Relaxed structures: Fm-3m PbSe(100) on P4/nmm LaOF(001)

4 cells of PbSe(100) on 5 of LaOF(001), with [01-1] along [120]; the film is strained by +4.4% and +4.4% in the plane and −1.2% along its normal. The learned potential PET-MAD placed the film on the substrate, for up to three pairs of terminations. DFT then relaxed up to 6 Å on each side of the interface, with the rest of the substrate held and the rest of the film rigid, and the same atoms of each slab alone.

The interface (40 F, 40 La, 40 O, 32 Pb and 32 Se atoms), relaxed in r2SCAN+rVV10:
184
Lattice="4.0587 8.1174 0 -8.1174 4.0587 0 0 0 60.48" pbc="T T F"
F -8.092 4.056 7.214
F -4.033 4.056 7.214
F 0.025 4.056 7.214
F -4.033 8.115 7.214
F 0.025 8.115 7.214
La -0.001 2.022 8.57
La -4.06 6.081 8.57
La -0.001 6.081 8.57
La -4.06 10.14 8.57
La -0.001 10.14 8.57
O -2.03 2.029 9.725
O -6.089 6.087 9.725
O -2.03 6.087 9.725
O 2.029 6.087 9.725
O -2.03 10.146 9.725
O -0.001 0.001 9.966
O -4.059 4.059 9.966
O -0.001 4.06 9.966
O -4.059 8.118 9.966
O -0.001 8.118 9.966
La -6.094 4.058 11.105
La -2.035 4.058 11.105
La 2.024 4.058 11.105
La -2.035 8.117 11.105
La 2.024 8.117 11.105
F 0 0 12.765
F -2.029 2.029 12.765
F -4.059 4.059 12.765
F 0 4.059 12.765
F -6.088 6.088 12.765
F -2.029 6.088 12.765
F 2.029 6.088 12.765
F -4.059 8.117 12.765
F 0 8.117 12.765
F -2.029 10.147 12.765
La -4.059 2.029 14.409
La 0 2.029 14.409
La -4.059 6.088 14.409
La 0 6.088 14.409
La -4.059 10.147 14.409
O 0 0 15.664
O -2.029 2.029 15.664
O -4.059 4.059 15.664
O 0 4.059 15.664
O -6.088 6.088 15.664
O -2.029 6.088 15.664
O 2.029 6.088 15.664
O -4.059 8.117 15.664
O 0 8.117 15.664
O -2.029 10.147 15.664
La -6.088 4.059 16.918
La -2.029 4.059 16.918
La 2.029 4.059 16.918
La -2.029 8.117 16.918
La 2.029 8.117 16.918
F 0 0 18.562
F -2.029 2.029 18.562
F -4.059 4.059 18.562
F 0 4.059 18.562
F -6.088 6.088 18.562
F -2.029 6.088 18.562
F 2.029 6.088 18.562
F -4.059 8.117 18.562
F 0 8.117 18.562
F -2.029 10.147 18.562
La -4.059 2.029 20.206
La 0 2.029 20.206
La -4.059 6.088 20.206
La 0 6.088 20.206
La -4.059 10.147 20.206
O 0 0 21.461
O -2.029 2.029 21.461
O -4.059 4.059 21.461
O 0 4.059 21.461
O -6.088 6.088 21.461
O -2.029 6.088 21.461
O 2.029 6.088 21.461
O -4.059 8.117 21.461
O 0 8.117 21.461
O -2.029 10.147 21.461
La -6.088 4.059 22.716
La -2.029 4.059 22.716
La 2.029 4.059 22.716
La -2.029 8.117 22.716
La 2.029 8.117 22.716
F 0 0 24.36
F -2.029 2.029 24.36
F -4.059 4.059 24.36
F 0 4.059 24.36
F -6.088 6.088 24.36
F -2.029 6.088 24.36
F 2.029 6.088 24.36
F -4.059 8.117 24.36
F 0 8.117 24.36
F -2.029 10.147 24.36
La 0.022 2.037 25.976
La -4.059 6.065 26
La -4.065 10.141 25.964
La 0.002 10.1 26.029
La -0.026 6.107 26.059
O -1.986 2.004 27.187
O -8.09 4.079 27.2
O -2.079 6.075 27.21
O -4.078 8.133 27.196
O -2.049 10.107 27.186
O -4.058 4.008 27.343
O -0.008 4.056 27.315
O -6.071 6.088 27.285
O 2.017 6.086 27.289
O 0.004 8.105 27.401
La -6.039 8.095 28.449
La -6.123 3.939 28.496
La -2.031 4.003 28.499
La 2.139 8.131 28.507
La -2.112 8.105 28.568
F -4.044 10.632 29.488
F -1.125 5.973 29.737
F -4.191 7.1 29.717
F -2.649 1.966 29.836
F -1.298 10.125 29.899
Se 0.457 1.889 30.657
Se 1.701 6.761 31.741
Pb -3.624 11.3 31.801
Se -4.041 4.465 31.902
Pb 0.271 9.554 31.866
Pb -5.206 7.011 31.954
Pb -1.23 5.515 32.107
Se -2.277 8.14 32.088
Pb 1.636 6.578 34.884
Pb -4.449 4.414 34.955
Se -5.444 7.254 35.029
Pb -2.174 8.359 35.029
Se 0.665 9.368 35.023
Se -3.299 11.629 34.958
Pb -0.112 2.255 35.129
Se -1.208 5.534 35.098
Se -0.266 2.343 38.043
Se -4.324 4.372 38.043
Pb -1.28 5.387 38.043
Se 1.764 6.402 38.043
Pb -5.339 7.416 38.043
Se -2.295 8.431 38.043
Pb 0.749 9.445 38.043
Pb -3.31 11.475 38.043
Pb -0.266 2.343 41.078
Pb -4.324 4.372 41.078
Se -1.28 5.387 41.078
Pb 1.764 6.402 41.078
Se -5.339 7.416 41.078
Pb -2.295 8.431 41.078
Se 0.749 9.445 41.078
Se -3.31 11.475 41.078
Se -0.266 2.343 44.113
Se -4.324 4.372 44.113
Pb -1.28 5.387 44.113
Se 1.764 6.402 44.113
Pb -5.339 7.416 44.113
Se -2.295 8.431 44.113
Pb 0.749 9.445 44.113
Pb -3.31 11.475 44.113
Pb -0.266 2.343 47.147
Pb -4.324 4.372 47.147
Se -1.28 5.387 47.147
Pb 1.764 6.402 47.147
Se -5.339 7.416 47.147
Pb -2.295 8.431 47.147
Se 0.749 9.445 47.147
Se -3.31 11.475 47.147
Se -0.244 2.203 50.386
Se -4.302 4.233 50.386
Pb -1.278 5.39 50.382
Se 1.786 6.262 50.386
Pb -5.337 7.419 50.382
Se -2.273 8.291 50.386
Pb 0.751 9.448 50.382
Pb -3.307 11.478 50.382
Pb -0.329 2.469 53.218
Pb -4.388 4.499 53.218
Se -1.233 5.201 53.235
Pb 1.7 6.528 53.218
Se -5.292 7.231 53.235
Pb -2.359 8.557 53.218
Se 0.796 9.26 53.235
Se -3.263 11.289 53.235

The strained slab of Fm-3m PbSe(100) alone (32 Pb and 32 Se atoms), relaxed in r2SCAN+rVV10:
64
Lattice="4.0587 8.1174 0 -8.1174 4.0587 0 0 0 34.56" pbc="T T F"
Se -0.061 2.151 6.673
Se -4.228 4.501 6.672
Pb -1.461 5.421 6.708
Se 1.861 6.531 6.673
Pb -5.414 7.137 6.708
Se -2.092 8.241 6.673
Pb 0.674 9.166 6.708
Pb -3.489 11.508 6.709
Pb -0.331 2.32 9.553
Pb -4.344 4.208 9.552
Se -1.154 5.26 9.557
Pb 1.744 6.238 9.553
Se -5.268 7.45 9.557
Pb -2.361 8.408 9.552
Se 0.821 9.479 9.557
Se -3.184 11.348 9.558
Se -0.276 2.266 12.729
Se -4.335 4.295 12.729
Pb -1.291 5.31 12.729
Se 1.753 6.325 12.729
Pb -5.35 7.339 12.729
Se -2.306 8.354 12.729
Pb 0.738 9.369 12.729
Pb -3.32 11.398 12.729
Pb -0.276 2.266 15.764
Pb -4.335 4.295 15.764
Se -1.291 5.31 15.764
Pb 1.753 6.325 15.764
Se -5.35 7.339 15.764
Pb -2.306 8.354 15.764
Se 0.738 9.369 15.764
Se -3.32 11.398 15.764
Se -0.276 2.266 18.799
Se -4.335 4.295 18.799
Pb -1.291 5.31 18.799
Se 1.753 6.325 18.799
Pb -5.35 7.339 18.799
Se -2.306 8.354 18.799
Pb 0.738 9.369 18.799
Pb -3.32 11.398 18.799
Pb -0.276 2.266 21.834
Pb -4.335 4.295 21.834
Se -1.291 5.31 21.834
Pb 1.753 6.325 21.834
Se -5.35 7.339 21.834
Pb -2.306 8.354 21.834
Se 0.738 9.369 21.834
Se -3.32 11.398 21.834
Se -0.254 2.127 25.073
Se -4.313 4.156 25.073
Pb -1.289 5.313 25.068
Se 1.775 6.185 25.073
Pb -5.348 7.342 25.068
Se -2.284 8.215 25.073
Pb 0.741 9.372 25.068
Pb -3.318 11.401 25.068
Pb -0.34 2.393 27.904
Pb -4.399 4.422 27.904
Se -1.244 5.124 27.921
Pb 1.689 6.451 27.904
Se -5.303 7.154 27.921
Pb -2.369 8.481 27.904
Se 0.785 9.183 27.921
Se -3.273 11.212 27.921
